Relaxed surfaces of GaTi3N2 (P63/mmc)

Miller indices refer to the conventional cell with roughly a = 3.0 Å, c = 18.1 Å. A slab's termination, or an adsorbate's site, needn't be the most stable one. Unless it was free, the lattice is the bulk crystal's, which may come from another functional.

A (10-12) slab (10 Ga, 20 N and 30 Ti atoms), relaxed in r2SCAN:
60
Lattice="2.9981 0 0 0 18.8468 0 0 0 27.3258" pbc="T T F"
Ga 1.499 3.508 7.611
N 1.499 9.706 7.574
Ti 0 1.218 7.819
N 1.499 18.752 8.122
Ti 0 10.476 8.422
Ti 1.499 8.1 8.665
Ti 0 17.451 8.801
Ti 0 5.507 8.856
N 1.499 15.964 9.144
Ti 0 14.743 9.685
N 0 8.964 9.82
N 1.499 6.327 9.947
Ga 1.499 12.397 9.865
Ga 0 2.959 9.97
Ti 1.499 0.643 10.163
N 0 18.129 10.7
Ti 1.499 9.798 11.002
Ti 0 7.268 11.136
Ti 1.499 16.717 11.223
Ti 1.499 4.774 11.369
N 0 15.282 11.638
Ti 1.499 13.941 12.177
N 1.499 8.236 12.332
Ga 1.499 2.222 12.422
Ga 0 11.64 12.385
N 0 5.615 12.493
Ti 0 18.756 12.648
N 1.499 17.432 13.2
Ti 0 9.076 13.471
Ti 1.499 6.562 13.663
Ti 0 15.985 13.663
Ti 0 4.048 13.855
N 1.499 14.538 14.126
Ti 0 13.214 14.678
N 0 7.508 14.832
Ga 0 1.484 14.941
Ga 1.499 10.902 14.904
N 1.499 4.887 14.994
Ti 1.499 18.03 15.149
N 0 16.689 15.688
Ti 1.499 8.35 15.957
Ti 1.499 15.254 16.103
Ti 0 5.856 16.19
Ti 1.499 3.325 16.324
N 0 13.842 16.626
Ti 1.499 12.481 17.163
N 1.499 6.796 17.378
Ga 0 10.165 17.356
Ga 1.499 0.727 17.46
N 0 4.16 17.506
Ti 0 17.228 17.641
N 1.499 16.007 18.182
Ti 0 7.617 18.47
Ti 0 14.52 18.525
Ti 1.499 5.024 18.661
Ti 0 2.647 18.904
N 1.499 13.219 19.204
Ti 0 11.906 19.506
Ga 1.499 9.616 19.715
N 1.499 3.418 19.751

A (10-13) slab (10 Ga, 20 N and 30 Ti atoms), relaxed in r2SCAN with the first 24 atoms held:
60
Lattice="2.9981 0 0 1.499 19.7208 0 0 0 27.1871" pbc="T T F"
Ga 1.499 1.085 11.43
Ti 1.499 18.479 11.372
N 2.998 17.104 11.723
N 2.998 4.444 11.933
Ti 1.499 15.619 12.027
N 1.499 7.072 12.121
N 2.998 14.134 12.33
Ga 2.998 10.432 12.623
Ti 1.499 12.759 12.681
Ti 2.998 2.728 13.079
Ti 1.499 5.246 13.219
Ti 2.998 7.764 13.36
Ga 2.998 0.059 13.816
Ti 2.998 17.453 13.757
N 1.499 16.078 14.108
N 1.499 3.419 14.318
Ti 2.998 14.593 14.412
N 2.998 6.047 14.506
N 1.499 13.108 14.716
Ga 1.499 9.407 15.008
Ti 2.998 11.733 15.067
Ti 1.499 1.702 15.464
Ti 2.998 4.22 15.605
Ti 1.499 6.738 15.745
N 1.499 9.128 7.589
Ti 2.998 4.836 8.385
Ti 1.499 7.399 8.468
Ti 2.998 9.788 8.528
Ga 2.998 2.027 9.067
Ti 2.998 19.415 9.113
N 1.499 18.066 9.245
N 1.499 5.474 9.513
N 2.998 8.11 9.721
Ti 2.998 16.677 9.739
N 1.499 15.142 9.897
Ga 1.499 11.51 10.204
Ti 2.998 13.863 10.3
Ti 1.499 3.731 10.692
Ti 2.998 6.248 10.815
Ti 1.499 8.792 10.995
Ti 1.499 16.411 16.113
Ga 2.998 18.753 16.285
N 2.998 15.033 16.498
N 2.998 2.37 16.725
Ti 1.499 13.56 16.755
N 1.499 5.022 16.919
N 2.998 12.092 17.089
Ga 2.998 8.362 17.35
Ti 1.499 10.679 17.451
Ti 1.499 3.116 17.96
Ti 2.998 0.701 18.122
Ti 2.998 5.692 18.109
Ti 2.998 15.314 18.504
Ga 1.499 17.684 18.546
N 1.499 14.046 18.912
N 1.499 1.489 18.955
Ti 2.998 12.525 19.06
Ga 1.499 7.507 19.615
N 1.499 11.148 19.572
Ti 2.998 9.81 19.702

A (10-10) slab (8 Ga, 16 N and 24 Ti atoms), relaxed in r2SCAN:
48
Lattice="2.9981 0 0 0 18.1173 0 0 0 25.0856" pbc="T T F"
Ga 0 4.514 7.512
Ti 0 9.098 7.567
Ti 1.499 6.72 8.219
N 1.499 10.329 8.224
Ti 1.499 2.385 8.326
N 1.499 16.678 8.366
N 0 1.252 8.984
Ti 0 15.771 9.011
N 0 7.819 9.116
Ti 0 11.389 9.142
Ti 1.499 18.109 9.788
Ga 1.499 13.558 9.934
Ga 1.499 4.58 9.978
Ti 1.499 9.035 10.018
N 0 16.865 10.742
Ti 0 2.403 10.792
Ti 0 6.711 10.846
N 0 10.309 10.854
N 1.499 1.234 11.61
Ti 1.499 15.771 11.635
Ti 1.499 11.421 11.728
N 1.499 7.816 11.752
Ti 0 0.04 12.473
Ga 0 13.601 12.522
Ga 0 4.542 12.563
Ti 0 9.099 12.612
N 1.499 16.874 13.334
Ti 1.499 2.362 13.358
Ti 1.499 6.712 13.45
N 1.499 10.293 13.476
N 0 1.25 14.231
Ti 0 15.769 14.24
N 0 7.806 14.343
Ti 0 11.461 14.293
Ga 1.499 13.639 15.108
Ti 1.499 18.094 15.067
Ga 1.499 4.5 15.151
Ti 1.499 9.05 15.298
Ti 0 2.33 15.944
N 0 16.878 15.97
Ti 0 6.713 16.075
N 0 10.311 16.101
N 1.499 7.619 16.719
Ti 1.499 11.444 16.759
N 1.499 1.27 16.861
Ti 1.499 15.779 16.866
Ti 0 0.04 17.518
Ga 0 13.573 17.574

A (20-23) slab (18 Ga, 36 N and 54 Ti atoms), relaxed in r2SCAN with the first 43 atoms held:
108
Lattice="2.9981 0 0 1.499 37.0624 0 0 0 27.7152" pbc="T T F"
Ga 1.499 21.595 11.636
Ti 1.499 5.267 11.667
Ti 1.499 14.487 11.879
Ti 2.998 19.301 12.029
Ti 2.998 35.425 11.954
Ti 2.998 28.521 12.24
Ga 2.998 12.193 12.271
N 1.499 8.8 12.427
N 1.499 34.027 12.538
N 1.499 18.02 12.638
Ti 1.499 26.023 12.588
N 2.998 6.185 12.75
Ga 1.499 2.791 12.906
Ti 2.998 23.526 12.937
Ti 2.998 32.746 13.148
Ti 2.998 16.621 13.223
Ti 2.998 0.497 13.298
Ti 2.998 9.717 13.509
Ga 1.499 30.452 13.54
N 2.998 27.058 13.696
N 1.499 15.223 13.808
Ti 1.499 7.219 13.858
N 2.998 36.278 13.908
N 1.499 24.443 14.019
Ti 2.998 4.722 14.206
Ga 2.998 21.05 14.175
Ti 2.998 13.942 14.417
Ti 1.499 34.88 14.492
Ti 1.499 18.755 14.567
Ga 1.499 11.648 14.809
Ti 1.499 27.976 14.778
N 2.998 8.254 14.965
Ti 2.998 25.478 15.127
N 2.998 33.481 15.077
N 2.998 17.474 15.177
N 1.499 5.639 15.288
Ga 2.998 2.246 15.444
Ti 1.499 22.98 15.475
Ti 1.499 32.2 15.687
Ti 1.499 16.076 15.761
Ti 2.998 37.014 15.836
Ti 1.499 9.171 16.048
Ga 2.998 29.906 16.079
N 1.499 9.944 7.583
Ga 1.499 3.759 8.015
Ti 2.998 1.484 8.371
Ti 2.998 10.768 8.378
N 1.499 0.192 8.757
Ti 1.499 8.41 8.77
N 2.998 28.202 8.841
N 1.499 16.082 8.879
Ti 2.998 5.838 9.127
Ti 2.998 15.06 9.311
Ga 2.998 22.069 9.259
Ti 1.499 36 9.518
Ti 1.499 19.789 9.604
Ti 1.499 29.029 9.631
Ga 1.5 12.717 9.744
N 2.998 9.345 9.871
N 2.998 18.554 10.036
Ti 2.998 26.674 10.04
N 2.998 34.533 9.967
N 1.499 6.73 10.164
Ga 2.998 3.364 10.4
Ti 1.499 24.116 10.409
Ti 1.499 17.164 10.579
Ti 1.499 33.355 10.604
Ti 1.499 1.063 10.747
Ti 1.499 10.25 10.999
Ga 2.998 31.034 10.966
N 1.499 27.613 11.134
N 2.998 15.746 11.244
Ti 2.998 7.74 11.294
N 2.998 25.003 11.448
N 1.499 36.812 11.374
N 2.998 14.688 16.342
N 1.499 26.488 16.263
Ti 2.998 6.693 16.42
N 1.499 35.732 16.455
N 2.998 23.885 16.581
Ti 1.499 4.176 16.719
Ga 1.499 20.464 16.754
Ti 1.499 13.371 16.97
Ti 2.998 34.316 17.012
Ti 2.998 18.139 17.113
Ga 2.998 11.072 17.316
Ti 2.998 27.375 17.299
N 1.499 7.706 17.551
N 1.499 32.932 17.626
Ti 1.499 24.824 17.676
N 2.998 5.085 17.843
N 1.499 16.962 17.751
Ga 1.499 1.678 18.017
Ti 2.998 22.469 18.085
Ti 2.998 15.495 18.197
Ti 2.998 31.675 18.256
Ga 1.499 29.376 18.447
Ti 1.499 36.449 18.355
Ti 2.998 8.595 18.589
Ti 1.499 6.022 18.943
N 1.499 23.296 18.875
N 1.499 14.241 18.96
N 2.998 35.217 19.026
Ti 2.998 3.667 19.339
Ti 2.998 12.95 19.345
Ti 1.499 33.875 19.411
Ga 1.499 10.675 19.701
N 1.499 4.491 20.135
